Relaxed crystal structures

Ni2Cu7Zn7Al3 (R3m), relaxed in r2SCAN:
{"group": "R3m", "cell": {"a": 4.115, "c": 48.179}, "sites": [["Zn", "3a", 0, 0, 0], ["Cu", "3a", 0, 0, 0.0523], ["Al", "3a", 0, 0, 0.1056], ["Ni", "3a", 0, 0, 0.1561], ["Zn", "3a", 0, 0, 0.2086], ["Cu", "3a", 0, 0, 0.2612], ["Zn", "3a", 0, 0, 0.3136], ["Zn", "3a", 0, 0, 0.3682], ["Cu", "3a", 0, 0, 0.4206], ["Al", "3a", 0, 0, 0.4727], ["Cu", "3a", 0, 0, 0.5251], ["Zn", "3a", 0, 0, 0.5778], ["Cu", "3a", 0, 0, 0.6305], ["Cu", "3a", 0, 0, 0.6836], ["Zn", "3a", 0, 0, 0.7367], ["Ni", "3a", 0, 0, 0.7893], ["Al", "3a", 0, 0, 0.8397], ["Cu", "3a", 0, 0, 0.8929], ["Zn", "3a", 0, 0, 0.9453]]}

Ni3Cu10Zn9Ga4 (R-3m), relaxed in r2SCAN:
{"group": "R-3m", "cell": {"a": 4.115, "c": 65.712}, "sites": [["Ni", "3a", 0, 0, 0], ["Ga", "6c", 0, 0, 0.0378], ["Cu", "6c", 0, 0, 0.0767], ["Zn", "6c", 0, 0, 0.1153], ["Cu", "6c", 0, 0, 0.1539], ["Zn", "6c", 0, 0, 0.1924], ["Cu", "6c", 0, 0, 0.231], ["Zn", "6c", 0, 0, 0.2693], ["Ni", "6c", 0, 0, 0.3081], ["Ga", "6c", 0, 0, 0.3457], ["Cu", "6c", 0, 0, 0.3844], ["Zn", "6c", 0, 0, 0.4231], ["Cu", "6c", 0, 0, 0.4615], ["Zn", "3b", 0, 0, 0.5]]}

LiCu9Zn7Al2 (R3m), relaxed in r2SCAN:
{"group": "R3m", "cell": {"a": 4.123, "c": 48.617}, "sites": [["Cu", "3a", 0, 0, 0], ["Zn", "3a", 0, 0, 0.053], ["Cu", "3a", 0, 0, 0.1055], ["Cu", "3a", 0, 0, 0.1576], ["Zn", "3a", 0, 0, 0.2095], ["Zn", "3a", 0, 0, 0.2644], ["Cu", "3a", 0, 0, 0.3167], ["Cu", "3a", 0, 0, 0.368], ["Al", "3a", 0, 0, 0.4204], ["Zn", "3a", 0, 0, 0.4743], ["Cu", "3a", 0, 0, 0.5259], ["Cu", "3a", 0, 0, 0.5782], ["Zn", "3a", 0, 0, 0.6303], ["Al", "3a", 0, 0, 0.6836], ["Cu", "3a", 0, 0, 0.7364], ["Li", "3a", 0, 0, 0.7885], ["Zn", "3a", 0, 0, 0.8419], ["Zn", "3a", 0, 0, 0.8965], ["Cu", "3a", 0, 0, 0.9482]]}

LiCu9Zn7Al2 (R3m), relaxed in PBEsol:
{"group": "R3m", "cell": {"a": 4.124, "c": 48.08}, "sites": [["Zn", "3a", 0, 0, 0], ["Cu", "3a", 0, 0, 0.0521], ["Al", "3a", 0, 0, 0.105], ["Cu", "3a", 0, 0, 0.1569], ["Zn", "3a", 0, 0, 0.2092], ["Cu", "3a", 0, 0, 0.2616], ["Zn", "3a", 0, 0, 0.3136], ["Zn", "3a", 0, 0, 0.3681], ["Cu", "3a", 0, 0, 0.4205], ["Li", "3a", 0, 0, 0.473], ["Cu", "3a", 0, 0, 0.5257], ["Zn", "3a", 0, 0, 0.5784], ["Cu", "3a", 0, 0, 0.631], ["Cu", "3a", 0, 0, 0.6838], ["Zn", "3a", 0, 0, 0.7365], ["Cu", "3a", 0, 0, 0.7889], ["Al", "3a", 0, 0, 0.8408], ["Cu", "3a", 0, 0, 0.8936], ["Zn", "3a", 0, 0, 0.9458]]}
